Relaxed point defects in In13P11S3 (P3)

Each is one defect in a periodic cell, named by the atoms that it adds and removes. Nearby atoms may have rearranged, and its site needn't be the most stable one. Unless it was free, the lattice is the bulk crystal's, which may come from another functional.

One S vacancy (In26P22S5, charge +2), relaxed in r2SCAN+rVV10:
53
Lattice="10.9194 0 0 5.4597 9.4565 0 0 0 13.5083" pbc="T T T"
In 3.062 2.726 0.004
In 9.252 8.068 0.01
P 0.276 0.063 2.18
P 7.061 1.353 2.491
P 3.132 2.72 2.546
P 10.228 4.039 2.541
P 6.294 5.448 2.534
P 13.312 6.804 2.503
P 9.339 8.079 2.549
In 14.333 9.083 2.667
In 4.714 0.881 3.283
In 7.858 3.621 3.289
In 3.949 4.97 3.299
In 10.971 6.328 3.318
In 11.717 2.177 3.406
In 6.975 7.725 3.413
P 4.629 0.826 5.846
S 11.671 2.148 5.942
P 7.841 3.629 5.854
P 3.94 4.942 5.864
P 10.893 6.304 5.872
S 6.928 7.747 5.951
In 3.071 2.665 6.738
In 10.177 4.002 6.776
In 6.273 5.474 6.781
In 9.286 8.061 6.81
In 6.715 1.682 6.927
In 13.132 6.376 6.947
P 0.008 0.005 9.011
P 3.087 2.691 9.274
P 10.193 4.014 9.3
P 6.26 5.442 9.304
P 9.3 8.074 9.321
P 7.031 1.328 9.36
P 13.265 6.794 9.38
In 4.647 0.875 10.115
In 11.674 2.11 10.14
In 7.835 3.635 10.116
In 3.927 4.92 10.115
In 10.892 6.29 10.146
In 14.235 9.049 10.144
In 6.912 7.76 10.154
P 4.564 0.865 12.647
P 3.909 4.966 12.65
S 11.681 2.157 12.685
P 7.826 3.576 12.651
P 10.86 6.287 12.67
S 6.903 7.702 12.695
S 14.033 9.024 12.71
In 6.912 1.349 13.438
In 13.211 6.75 13.449
In 10.177 3.991 13.507
In 6.265 5.411 13.498

One S vacancy (In26P22S5, charge -2), loosely relaxed in r2SCAN+rVV10:
53
Lattice="10.9194 0 0 5.4597 9.4565 0 0 0 13.5083" pbc="T T T"
In 10.178 4.065 0.002
In 6.256 5.363 0.014
In 7.023 1.244 0.109
P 13.243 6.702 2.449
P 16.27 9.366 2.388
P 3.084 2.637 2.532
P 10.156 3.979 2.543
P 9.319 8.049 2.526
P 6.24 5.344 2.558
P 7.128 1.12 2.664
In 4.71 0.856 3.378
In 11.646 2.051 3.365
In 7.797 3.476 3.381
In 3.857 4.904 3.389
In 10.925 6.256 3.366
In 6.941 7.694 3.353
In 14.255 8.694 3.774
P 4.619 0.964 5.918
S 11.63 2.231 5.922
P 7.838 3.423 5.936
P 3.795 5.134 5.922
P 10.996 6.426 5.898
S 6.939 7.625 5.91
In 13.398 7.52 6.346
In 3.06 2.804 6.702
In 10.162 4.134 6.714
In 6.231 5.283 6.662
In 9.282 8.144 6.691
In 7.147 0.957 6.802
P 13.303 6.927 9.047
P 10.873 0.048 9.096
P 6.268 5.452 9.238
P 3.071 2.745 9.27
P 10.168 4.092 9.281
P 9.299 8.152 9.263
P 7.021 1.405 9.372
In 3.871 5.053 9.959
In 10.993 6.391 9.972
In 4.679 0.952 10.103
In 11.659 2.183 10.115
In 7.808 3.652 10.141
In 6.917 7.768 10.088
In 14.108 9.071 10.167
P 3.925 4.993 12.544
P 10.913 6.314 12.549
P 4.645 0.884 12.67
S 11.707 2.224 12.688
P 7.833 3.519 12.703
S 6.973 7.635 12.668
S 14.099 8.983 12.711
In 3.115 2.761 13.498
In 13.241 6.744 13.464
In 9.317 8.073 13.496

One S vacancy (In26P22S5, charge +1, atomic moments summing to 0.4 μB), relaxed in r2SCAN+rVV10:
53
Lattice="10.9194 0 0 5.4597 9.4565 0 0 0 13.5083" pbc="T T T"
P 0.215 0.058 2.245
P 7.024 1.354 2.507
P 3.13 2.729 2.544
P 10.211 4.044 2.539
P 6.29 5.424 2.535
P 13.287 6.787 2.518
P 9.323 8.085 2.532
In 14.276 9.075 2.782
In 4.68 0.876 3.333
In 7.859 3.606 3.346
In 3.947 4.973 3.348
In 11.717 2.192 3.412
In 10.939 6.333 3.351
In 6.963 7.71 3.409
P 4.613 0.876 5.876
S 11.71 2.19 5.947
P 7.862 3.47 5.892
P 3.885 5.072 5.895
P 10.891 6.339 5.894
S 6.912 7.645 5.941
In 3.108 2.772 6.749
In 7.004 1.19 6.79
In 10.188 4.031 6.765
In 6.277 5.333 6.752
In 13.192 6.852 6.842
In 9.249 8.094 6.76
P 10.881 0.001 9.057
P 7.04 1.295 9.333
P 3.079 2.701 9.281
P 10.188 4.022 9.297
P 6.258 5.418 9.287
P 9.284 8.081 9.291
P 13.266 6.825 9.363
In 4.659 0.881 10.072
In 11.667 2.114 10.133
In 7.822 3.597 10.076
In 3.908 4.943 10.08
In 10.897 6.308 10.105
In 6.903 7.744 10.124
In 14.19 9.047 10.228
P 4.572 0.873 12.621
P 7.829 3.555 12.628
P 3.913 4.988 12.631
P 10.87 6.3 12.645
S 11.695 2.185 12.689
S 6.92 7.676 12.678
S 14.053 9.027 12.782
In 6.911 1.342 13.46
In 3.083 2.745 13.505
In 10.169 4.011 13.501
In 6.273 5.389 13.495
In 13.21 6.752 13.471
In 9.263 8.078 13.502

One S vacancy (In26P22S5, charge -1, atomic moments summing to 0.5 μB), relaxed in r2SCAN+rVV10:
53
Lattice="10.9194 0 0 5.4597 9.4565 0 0 0 13.5083" pbc="T T T"
In 13.263 6.799 -0.001
In 7.029 1.257 0.081
P 3.06 2.658 2.515
P 10.148 3.993 2.526
P 6.234 5.36 2.529
P 13.23 6.744 2.516
P 9.281 8.06 2.515
P 16.21 9.38 2.492
P 7.081 1.167 2.644
In 4.667 0.864 3.345
In 11.639 2.085 3.375
In 7.793 3.51 3.35
In 3.865 4.915 3.36
In 10.889 6.269 3.358
In 6.913 7.692 3.368
In 14.134 8.808 3.803
P 4.604 0.931 5.889
S 11.673 2.226 5.932
P 7.86 3.455 5.902
P 3.845 5.102 5.898
P 10.96 6.394 5.895
S 6.939 7.625 5.924
In 13.365 7.326 6.434
In 7.107 1.046 6.716
In 3.082 2.8 6.727
In 10.184 4.104 6.734
In 6.261 5.3 6.695
In 9.276 8.122 6.717
P 10.898 0.031 9.068
P 13.299 6.901 9.084
P 7.049 1.349 9.299
P 3.093 2.738 9.281
P 10.188 4.074 9.289
P 6.276 5.434 9.257
P 9.309 8.13 9.275
In 3.885 5.037 9.991
In 10.989 6.37 10.013
In 4.701 0.929 10.081
In 11.674 2.158 10.114
In 7.825 3.612 10.103
In 6.926 7.758 10.096
In 14.152 9.051 10.16
P 4.659 0.893 12.649
P 3.919 5.018 12.571
P 10.939 6.324 12.584
S 11.716 2.209 12.682
P 7.844 3.517 12.668
S 6.972 7.652 12.669
S 14.128 9.014 12.706
In 3.12 2.764 13.478
In 10.191 4.056 13.491
In 6.272 5.368 13.492
In 9.318 8.082 13.483

One S vacancy (In26P22S5, charge -3, atomic moments summing to 0.5 μB), relaxed in r2SCAN+rVV10:
53
Lattice="10.9194 0 0 5.4597 9.4565 0 0 0 13.5083" pbc="T T T"
In 3.106 2.751 0.001
In 10.154 4.062 0.017
In 6.256 5.366 0.019
In 13.233 6.765 0.006
In 9.297 8.083 0.007
In 6.967 1.295 0.062
P 16.272 9.385 2.368
P 3.096 2.662 2.54
P 13.279 6.804 2.505
P 9.324 8.06 2.542
P 7.121 1.17 2.594
P 10.167 3.997 2.552
P 6.249 5.373 2.561
In 4.73 0.872 3.38
In 11.657 2.053 3.352
In 7.793 3.495 3.38
In 3.855 4.946 3.385
In 10.962 6.275 3.378
In 6.934 7.727 3.362
In 14.253 8.866 3.887
P 4.673 0.913 5.919
S 11.607 2.202 5.914
P 7.828 3.462 5.93
P 3.803 5.056 5.924
P 11.057 6.402 5.913
S 6.949 7.652 5.918
In 13.522 7.453 6.45
In 7.256 0.926 6.661
In 3.071 2.733 6.666
In 10.169 4.137 6.683
In 6.22 5.299 6.651
In 9.319 8.09 6.672
P 10.85 0.031 9.106
P 13.274 6.86 9.145
P 3.059 2.724 9.248
P 6.237 5.439 9.235
P 7.016 1.375 9.292
P 10.154 4.074 9.262
P 9.297 8.115 9.255
In 3.856 5.014 10.012
In 10.968 6.351 10.035
In 4.676 0.933 10.052
In 11.648 2.173 10.102
In 7.79 3.624 10.087
In 6.91 7.752 10.076
In 14.074 9.045 10.166
P 4.602 0.879 12.624
P 3.912 4.992 12.59
P 10.895 6.315 12.602
S 11.696 2.244 12.677
P 7.824 3.544 12.653
S 6.96 7.639 12.663
S 14.056 9.007 12.707

One P vacancy (In26P21S6, charge +3), relaxed in r2SCAN+rVV10:
53
Lattice="10.9194 0 0 5.4597 9.4565 0 0 0 13.5083" pbc="T T T"
P 16.342 9.455 2.25
P 7.036 1.263 2.494
P 3.043 2.75 2.514
P 6.238 5.451 2.486
P 13.311 6.811 2.493
P 9.238 8.089 2.507
In 4.643 0.909 3.308
In 3.881 4.971 3.398
In 6.885 7.722 3.44
In 7.364 3.5 3.503
In 11.071 6.771 3.525
In 14.184 9.034 3.452
In 1.013 1.749 3.607
P 4.633 0.87 5.856
P 7.839 3.552 5.941
P 3.926 4.995 5.912
S 11.726 2.157 6.034
P 10.929 6.318 5.959
S 6.918 7.708 5.953
S 14.137 9.035 5.962
In 6.985 1.266 6.768
In 3.164 2.734 6.793
In 10.199 4.018 6.792
In 6.273 5.425 6.791
In 13.303 6.818 6.801
In 9.264 8.107 6.78
P 5.449 9.428 8.976
P 7.035 1.288 9.293
P 3.109 2.699 9.309
P 10.181 4.026 9.346
P 6.248 5.447 9.31
P 13.286 6.822 9.317
P 9.279 8.103 9.302
In 7.767 3.58 10.032
In 10.934 6.363 10.046
In 4.688 0.884 10.09
In 11.697 2.054 10.052
In 3.896 4.959 10.079
In 6.903 7.766 10.136
In 14.208 9.047 10.135
P 4.625 0.879 12.645
P 7.804 3.545 12.623
P 3.914 4.984 12.634
P 10.954 6.392 12.635
S 11.697 2.095 12.671
S 6.902 7.72 12.706
S 14.171 9.061 12.702
In 10.226 4.037 12.815
In 7.002 1.272 13.448
In 6.275 5.415 13.436
In 13.319 6.84 13.448
In 3.087 2.736 13.46
In 9.251 8.094 13.465

One P vacancy (In26P21S6, charge -3), relaxed in r2SCAN+rVV10:
53
Lattice="10.9194 0 0 5.4597 9.4565 0 0 0 13.5083" pbc="T T T"
In 3.141 2.78 0.048
In 6.953 1.308 0.061
In 10.18 4.02 0.1
In 6.309 5.38 0.075
In 13.257 6.787 0.073
In 9.345 8.082 0.057
P 2.976 2.76 2.544
P 9.214 8.026 2.547
P 7.015 1.182 2.564
P 10.248 3.889 2.607
P 6.385 5.525 2.578
P 13.322 6.894 2.574
In 4.59 0.892 3.21
In 7.805 3.524 3.214
In 3.988 4.989 3.207
In 10.94 6.272 3.228
In 6.617 8.157 3.316
In 14.618 9.152 3.317
In 11.574 1.641 3.459
P 4.59 0.903 5.828
P 7.838 3.534 5.836
P 3.941 5.021 5.827
P 10.906 6.321 5.838
S 6.954 7.683 5.978
S 14.076 9.026 5.966
S 11.704 2.238 6.068
In 6.967 1.299 6.683
In 3.113 2.787 6.718
In 10.162 4.065 6.729
In 6.305 5.393 6.695
In 13.249 6.802 6.699
In 9.297 8.094 6.704
P 10.912 0.007 9.079
P 7.015 1.326 9.252
P 3.1 2.719 9.283
P 10.142 4.043 9.293
P 6.255 5.422 9.268
P 13.248 6.782 9.265
P 9.327 8.093 9.274
In 4.676 0.896 10.093
In 11.666 2.151 10.113
In 7.794 3.589 10.117
In 3.909 4.971 10.103
In 10.917 6.3 10.132
In 6.94 7.74 10.116
In 14.143 9.026 10.105
P 4.605 0.889 12.63
P 3.953 5.029 12.641
S 11.743 2.244 12.661
P 7.847 3.53 12.658
P 10.928 6.285 12.665
S 7.002 7.648 12.662
S 14.033 9.021 12.659

One P vacancy (In26P21S6, charge -1), relaxed in r2SCAN+rVV10:
53
Lattice="10.9194 0 0 5.4597 9.4565 0 0 0 13.5083" pbc="T T T"
In 3.067 2.729 0.035
In 10.172 4.091 0
In 9.286 8.097 0.041
In 7.008 1.304 0.056
In 13.292 6.839 0.066
P 10.156 4.195 2.524
P 6.143 5.258 2.506
P 7.159 1.138 2.584
P 2.855 2.58 2.57
P 13.379 7.039 2.6
P 9.087 8.122 2.572
In 4.672 0.899 3.283
In 7.797 3.524 3.264
In 3.725 4.903 3.265
In 10.923 6.502 3.309
In 6.555 7.696 3.318
In 11.289 2.026 3.367
In 14.874 9.175 3.388
P 3.937 4.98 5.844
P 4.652 0.882 5.864
S 11.72 2.218 5.948
P 7.878 3.539 5.85
P 10.962 6.341 5.873
S 7.002 7.627 5.937
S 14.201 9.039 5.931
In 7.044 1.286 6.687
In 3.122 2.74 6.734
In 10.211 4.057 6.729
In 6.304 5.365 6.715
In 13.318 6.823 6.706
In 9.324 8.083 6.748
P 0.021 0.005 9.054
P 7.048 1.305 9.252
P 3.098 2.698 9.289
P 10.191 4.049 9.286
P 6.257 5.413 9.274
P 13.285 6.81 9.265
P 9.322 8.095 9.301
In 4.7 0.897 10.102
In 11.671 2.131 10.126
In 7.824 3.581 10.067
In 3.896 4.957 10.091
In 10.951 6.327 10.113
In 6.933 7.734 10.125
In 14.194 9.037 10.119
P 7.852 3.53 12.619
P 3.884 4.986 12.645
P 4.632 0.898 12.661
S 11.671 2.217 12.689
P 10.948 6.364 12.664
S 6.948 7.631 12.692
S 14.115 9.045 12.674
In 6.261 5.327 13.496

One P vacancy (In26P21S6, charge +2, atomic moments summing to 0.4 μB), relaxed in r2SCAN+rVV10:
53
Lattice="10.9194 0 0 5.4597 9.4565 0 0 0 13.5083" pbc="T T T"
In 9.248 8.11 0
P 10.8 0.004 2.254
P 7.073 1.381 2.526
P 3.049 2.728 2.527
P 6.276 5.461 2.513
P 13.212 6.731 2.536
P 9.293 8.113 2.536
In 4.701 0.941 3.343
In 7.814 3.658 3.394
In 3.915 4.957 3.377
In 10.85 6.31 3.395
In 6.897 7.788 3.379
In 14.074 8.993 3.42
In 11.819 1.848 3.55
P 4.635 0.882 5.878
P 7.866 3.565 5.919
P 3.93 4.996 5.904
P 10.907 6.288 5.925
S 6.929 7.714 5.922
S 14.109 9.029 5.943
S 11.708 2.191 6.011
In 6.996 1.296 6.745
In 6.288 5.424 6.748
In 9.278 8.09 6.744
In 3.141 2.741 6.778
In 10.18 4.038 6.849
In 13.27 6.809 6.753
P 5.453 9.442 9.014
P 7.043 1.302 9.283
P 3.1 2.703 9.308
P 6.259 5.446 9.286
P 13.275 6.815 9.288
P 9.297 8.097 9.282
P 10.19 4.022 9.386
In 4.692 0.887 10.078
In 11.697 2.066 10.103
In 7.779 3.589 10.053
In 3.904 4.968 10.068
In 10.936 6.352 10.077
In 6.923 7.758 10.123
In 14.192 9.036 10.135
P 4.627 0.88 12.638
P 7.786 3.543 12.637
P 3.923 4.994 12.626
S 11.703 2.129 12.715
P 10.941 6.394 12.657
S 6.92 7.711 12.689
S 14.127 9.033 12.703
In 10.197 4.049 12.942
In 6.994 1.267 13.495
In 3.112 2.746 13.482
In 6.273 5.426 13.479
In 13.307 6.81 13.505

One P vacancy (In26P21S6, charge -2, atomic moments summing to 0.5 μB), relaxed in r2SCAN+rVV10:
53
Lattice="10.9194 0 0 5.4597 9.4565 0 0 0 13.5083" pbc="T T T"
In 6.979 1.314 0.045
In 3.099 2.743 0.046
In 6.287 5.353 0.035
In 10.18 4.057 0.055
In 13.282 6.814 0.064
In 9.328 8.085 0.052
P 6.264 5.427 2.546
P 7.067 1.223 2.564
P 2.91 2.655 2.561
P 10.229 4.039 2.57
P 13.376 6.952 2.582
P 9.192 8.063 2.562
In 4.635 0.892 3.246
In 7.821 3.573 3.243
In 3.873 4.924 3.25
In 10.964 6.382 3.271
In 6.588 7.994 3.273
In 11.403 1.775 3.394
In 14.639 9.197 3.377
P 4.621 0.884 5.845
P 7.854 3.539 5.846
P 3.935 4.992 5.846
P 10.934 6.321 5.858
S 6.977 7.656 5.946
S 11.71 2.205 5.999
S 14.118 9.028 5.969
In 6.995 1.298 6.697
In 3.111 2.75 6.723
In 10.191 4.045 6.72
In 6.304 5.389 6.703
In 13.273 6.801 6.716
In 9.303 8.08 6.723
P 0.007 0.004 9.064
P 7.029 1.319 9.261
P 3.096 2.707 9.283
P 10.172 4.042 9.281
P 6.257 5.42 9.271
P 13.27 6.792 9.275
P 9.324 8.092 9.285
In 4.682 0.895 10.095
In 11.668 2.137 10.12
In 7.815 3.591 10.088
In 3.907 4.957 10.101
In 10.935 6.311 10.12
In 6.937 7.738 10.123
In 14.171 9.033 10.111
P 4.619 0.889 12.641
P 7.855 3.537 12.635
P 3.92 4.997 12.648
S 11.703 2.224 12.676
P 10.947 6.322 12.661
S 6.984 7.639 12.679
S 14.075 9.037 12.668

One In vacancy (In25P22S6, charge -3), relaxed in r2SCAN+rVV10:
53
Lattice="10.9194 0 0 5.4597 9.4565 0 0 0 13.5083" pbc="T T T"
In 10.154 4.052 0.03
In 6.281 5.377 0.036
In 13.249 6.785 0.047
In 3.121 2.75 0.147
In 6.957 1.299 0.171
In 9.309 8.108 0.164
P 0.015 0.006 2.352
P 3.316 2.501 2.631
P 10.183 4.03 2.558
P 6.26 5.421 2.565
P 13.25 6.819 2.577
P 9.418 8.39 2.648
P 6.747 1.253 2.669
In 11.821 2.164 3.277
In 7.791 3.46 3.252
In 3.844 4.869 3.263
In 10.815 6.404 3.283
In 7.06 7.759 3.293
In 14.114 9.157 3.297
P 4.594 0.877 5.573
S 11.739 2.259 5.89
P 7.835 3.514 5.854
P 3.915 4.987 5.856
P 10.887 6.328 5.874
S 6.981 7.652 5.904
S 14.051 9.038 5.918
In 6.835 1.275 6.655
In 3.19 2.658 6.686
In 10.172 4.037 6.711
In 6.291 5.378 6.681
In 13.245 6.798 6.691
In 9.333 8.21 6.702
P 10.914 0.014 9.106
P 7.008 1.314 9.24
P 3.096 2.704 9.262
P 10.164 4.029 9.278
P 6.258 5.425 9.257
P 13.254 6.796 9.265
P 9.31 8.102 9.27
In 4.675 0.895 10.132
In 11.688 2.154 10.146
In 7.799 3.575 10.095
In 3.9 4.957 10.092
In 10.907 6.316 10.116
In 6.942 7.736 10.135
In 14.136 9.039 10.132
P 3.92 4.993 12.645
P 4.614 0.889 12.658
S 11.728 2.265 12.684
P 7.819 3.515 12.651
P 10.899 6.332 12.664
S 6.994 7.635 12.676
S 14.02 9.018 12.677

One In vacancy (In25P22S6, charge -2, atomic moments summing to 0.5 μB), loosely relaxed in r2SCAN+rVV10:
53
Lattice="10.9194 0 0 5.4597 9.4565 0 0 0 13.5083" pbc="T T T"
In 10.157 4.04 0.02
In 6.285 5.39 0.02
In 13.249 6.784 0.029
In 6.923 1.29 0.059
In 3.111 2.768 0.13
In 9.317 8.11 0.13
P 10.909 0.047 2.338
P 6.839 1.237 2.592
P 3.328 2.492 2.616
P 10.14 4.005 2.558
P 6.259 5.469 2.556
P 13.232 6.774 2.568
P 9.447 8.408 2.626
In 11.814 2.187 3.318
In 7.73 3.526 3.315
In 3.847 4.86 3.281
In 10.794 6.388 3.3
In 7.034 7.818 3.334
In 14.114 9.051 3.368
P 4.615 0.876 5.572
S 11.745 2.241 5.901
P 7.829 3.514 5.884
P 3.919 4.985 5.861
P 10.889 6.323 5.878
S 6.988 7.669 5.91
S 14.064 9.031 5.941
In 6.839 1.27 6.685
In 3.203 2.653 6.689
In 10.182 4.029 6.717
In 6.288 5.391 6.697
In 13.245 6.783 6.709
In 9.348 8.212 6.711
P 10.915 0.013 9.098
P 7.015 1.31 9.256
P 3.093 2.706 9.257
P 10.166 4.025 9.279
P 6.261 5.431 9.263
P 13.254 6.793 9.273
P 9.309 8.096 9.271
In 4.67 0.894 10.103
In 11.688 2.148 10.142
In 7.8 3.577 10.086
In 3.903 4.954 10.084
In 10.907 6.312 10.112
In 6.941 7.743 10.135
In 14.147 9.033 10.129
P 4.582 0.895 12.629
P 7.82 3.521 12.649
P 3.927 4.999 12.639
S 11.727 2.254 12.686
P 10.898 6.322 12.663
S 6.995 7.653 12.685
S 14.036 9.019 12.685

One interstitial S atom (In26P22S7, charge -2), relaxed in r2SCAN+rVV10:
55
Lattice="10.9194 0 0 5.4597 9.4565 0 0 0 13.5083" pbc="T T T"
In 6.344 5.331 0.053
In 9.404 8.026 0.097
P 5.547 9.369 2.32
P 7.127 1.276 2.486
P 3.221 2.622 2.49
P 10.236 3.986 2.496
P 13.31 6.69 2.49
P 6.305 5.366 2.581
P 9.451 8.026 2.631
In 11.762 2.07 3.269
In 14.251 8.941 3.319
In 4.813 0.835 3.425
In 7.894 3.543 3.354
In 3.938 4.885 3.392
In 7.049 7.676 3.393
In 11.022 6.213 3.523
S 12.915 8.627 5.393
S 12.148 3.166 5.473
P 7.702 3.628 5.888
P 4.031 5.095 5.937
S 6.983 7.828 5.93
P 4.718 0.924 5.96
P 10.7 6.103 6.041
S 9.85 1.061 6.759
In 7.215 1.293 6.813
In 3.286 2.793 6.779
In 10.057 3.682 6.843
In 6.341 5.567 6.814
In 13.084 6.574 6.779
In 9.365 8.124 6.777
P 10.746 0.165 8.599
P 7.014 1.298 9.345
P 3.081 2.676 9.307
P 6.315 5.533 9.35
P 13.275 6.787 9.307
P 9.196 8.06 9.316
P 10.196 4.003 9.363
In 3.958 4.938 10.04
In 4.664 0.815 10.058
In 11.65 2.016 10.109
In 7.801 3.609 10.064
In 10.886 6.338 10.058
In 14.232 9.031 10.079
In 6.71 8.01 10.284
P 4.666 0.809 12.62
P 7.872 3.507 12.622
P 4.007 4.958 12.6
P 10.96 6.277 12.614
S 11.774 2.179 12.687
S 14.12 8.962 12.653
S 7.07 7.599 12.892
In 7.026 1.266 13.464
In 3.201 2.708 13.472
In 10.211 4.007 13.476
In 13.298 6.707 13.47

One interstitial S atom (In26P22S7, charge -1, atomic moments summing to 0.6 μB), loosely relaxed in r2SCAN+rVV10:
55
Lattice="10.9194 0 0 5.4597 9.4565 0 0 0 13.5083" pbc="T T T"
In 6.315 5.38 0.046
In 9.348 8.049 0.093
P 5.566 9.342 2.273
P 7.113 1.264 2.466
P 3.224 2.616 2.491
P 10.238 3.992 2.483
P 13.305 6.673 2.49
P 6.315 5.374 2.576
P 9.431 8.015 2.627
In 11.751 2.056 3.199
In 14.254 8.932 3.23
In 7.897 3.522 3.303
In 4.808 0.825 3.416
In 3.944 4.878 3.375
In 7.04 7.678 3.423
In 11.02 6.205 3.519
S 12.13 3.142 5.421
S 13 8.665 5.377
P 7.789 3.542 5.846
P 4.05 5.06 5.917
P 4.759 0.915 5.952
P 10.742 6.083 6.036
S 6.991 7.793 5.96
In 3.273 2.757 6.731
In 6.387 5.481 6.727
In 13.131 6.588 6.732
In 9.398 8.111 6.705
In 7.269 1.258 6.83
In 10.11 3.638 6.846
S 9.982 0.966 7.129
P 10.784 0.151 9.055
P 6.962 1.333 9.343
P 3.049 2.724 9.266
P 10.151 4.073 9.346
P 6.27 5.448 9.265
P 13.262 6.814 9.266
P 9.253 8.113 9.254
In 3.916 4.969 10.044
In 4.603 0.883 10.075
In 7.793 3.606 10.102
In 10.895 6.376 10.064
In 11.655 2.231 10.192
In 6.878 7.776 10.151
In 14.066 9.045 10.177
P 4.632 0.823 12.618
P 7.84 3.535 12.636
P 3.984 4.984 12.593
P 10.92 6.306 12.607
S 11.761 2.209 12.715
S 14.094 8.97 12.703
S 7.023 7.64 12.759
In 6.984 1.289 13.462
In 3.207 2.735 13.485
In 10.182 4.042 13.477
In 13.253 6.703 13.482

One interstitial P atom (In26P23S6, charge +1), loosely relaxed in r2SCAN+rVV10:
55
Lattice="10.9194 0 0 5.4597 9.4565 0 0 0 13.5083" pbc="T T T"
P 6.869 1.403 2.387
P 13.159 6.644 2.39
P 3.075 2.703 2.454
P 10.073 4.043 2.479
P 6.218 5.409 2.508
P 9.243 8.095 2.515
In 13.69 8.936 3.148
In 4.591 0.887 3.347
In 3.879 4.942 3.341
In 11.703 2.358 3.368
In 7.761 3.566 3.357
In 10.84 6.292 3.359
In 6.974 7.605 3.505
P 10.69 0.033 3.59
S 10.2 0.258 5.654
P 13.722 8.889 5.703
S 11.943 2.63 5.846
P 4.621 0.891 5.884
P 7.891 3.476 5.889
P 4.056 4.996 5.872
P 10.996 6.339 5.898
S 7.137 7.535 6.006
In 6.962 1.293 6.793
In 3.273 2.801 6.813
In 10.176 4.112 6.772
In 6.38 5.305 6.78
In 13.355 6.673 6.822
In 9.428 8.09 6.798
P 16.336 9.436 9.027
P 7.01 1.3 9.322
P 3.069 2.682 9.316
P 10.152 4.002 9.293
P 6.244 5.407 9.298
P 13.248 6.761 9.341
P 9.29 8.066 9.31
In 4.652 0.862 10.074
In 11.636 2.092 10.101
In 7.794 3.583 10.079
In 3.899 4.925 10.09
In 10.889 6.276 10.09
In 6.893 7.734 10.102
In 14.155 9.011 10.136
P 4.548 0.849 12.602
P 7.81 3.55 12.614
P 3.916 4.988 12.619
P 10.841 6.294 12.62
S 11.668 2.154 12.682
S 6.876 7.704 12.686
S 14.065 9.02 12.714
In 6.905 1.313 13.369
In 3.072 2.743 13.423
In 10.153 4.006 13.45
In 13.193 6.761 13.375
In 6.271 5.396 13.472
In 9.23 8.064 13.479

One interstitial P atom (In26P23S6, charge +3), loosely relaxed in r2SCAN+rVV10:
55
Lattice="10.9194 0 0 5.4597 9.4565 0 0 0 13.5083" pbc="T T T"
In 10.216 4.074 0
In 6.237 5.325 0.029
In 13.175 6.722 0.035
In 7.014 1.447 0.084
In 9.369 8.191 0.126
P 5.037 8.236 0.692
P 5.471 9.447 2.427
P 3.17 2.713 2.504
P 10.142 4.084 2.527
P 7.042 1.342 2.595
P 6.251 5.386 2.556
P 13.244 6.767 2.559
P 9.327 8.124 2.625
In 11.767 2.369 3.341
In 4.691 0.918 3.433
In 7.83 3.597 3.425
In 3.904 4.966 3.395
In 10.921 6.318 3.433
In 7.018 7.604 3.467
In 14.031 8.986 3.455
S 11.688 2.146 5.852
P 3.895 5.001 5.928
P 4.638 0.884 5.954
P 7.841 3.567 5.952
P 10.915 6.32 5.958
S 6.9 7.725 5.96
S 14.159 9.052 5.951
In 3.075 2.733 6.748
In 7.01 1.314 6.78
In 10.206 4.01 6.757
In 6.259 5.401 6.766
In 13.262 6.835 6.78
In 9.275 8.089 6.783
P 10.956 0.158 8.972
P 7.047 1.347 9.338
P 3.088 2.733 9.291
P 10.213 4.052 9.299
P 6.257 5.459 9.318
P 13.272 6.848 9.335
P 9.289 8.125 9.336
In 6.864 7.824 9.954
In 14.251 9.08 9.98
In 4.679 0.928 10.073
In 7.851 3.637 10.064
In 3.899 4.979 10.071
In 10.911 6.344 10.078
In 11.704 2.2 10.198
P 4.705 0.905 12.634
P 7.883 3.613 12.625
P 3.898 5.016 12.624
P 10.851 6.373 12.628
S 11.717 2.189 12.749
S 6.785 7.853 12.857
S 14.332 9.042 12.877
In 3.143 2.749 13.48

One interstitial P atom (In26P23S6, charge -1), loosely relaxed in r2SCAN+rVV10:
55
Lattice="10.9194 0 0 5.4597 9.4565 0 0 0 13.5083" pbc="T T T"
In 6.351 5.474 0.015
In 13.35 6.873 0.019
In 9.409 8.174 0.034
P 0.183 0.09 2.118
P 7.194 1.417 2.512
P 3.276 2.799 2.482
P 10.299 4.173 2.488
P 6.352 5.547 2.547
P 13.44 7.001 2.533
P 9.461 8.184 2.567
In 11.823 2.237 3.192
In 7.936 3.709 3.297
In 3.965 5.081 3.321
In 7.05 7.876 3.348
In 4.847 0.985 3.39
In 11.118 6.426 3.384
In 14.496 9.302 3.488
S 12.921 8.697 5.421
P 11.467 2.292 5.727
P 7.722 3.67 5.838
S 10.048 0.808 5.92
P 4.658 0.984 5.928
P 3.819 4.903 5.884
P 10.825 6.281 5.913
S 6.953 7.744 5.906
In 7.158 1.37 6.712
In 10.029 4.094 6.739
In 6.183 5.466 6.711
In 9.339 8.16 6.681
In 2.919 2.597 6.758
In 13.176 6.654 6.788
P 0.106 0.07 9.09
P 9.372 8.144 9.243
P 7.125 1.376 9.253
P 3.142 2.757 9.298
P 10.221 4.085 9.286
P 6.307 5.505 9.257
P 13.328 6.867 9.291
In 4.757 0.936 10.04
In 7.86 3.668 10.073
In 3.966 5.018 10.068
In 10.973 6.372 10.085
In 7.02 7.799 10.146
In 14.258 9.105 10.111
In 11.732 2.206 10.166
P 4.725 0.949 12.598
P 7.899 3.639 12.619
P 4.011 5.091 12.61
P 11.01 6.415 12.626
S 11.796 2.318 12.707
S 7.071 7.742 12.693
S 14.171 9.1 12.653
In 7.082 1.385 13.494
In 3.23 2.828 13.467
In 10.238 4.156 13.477
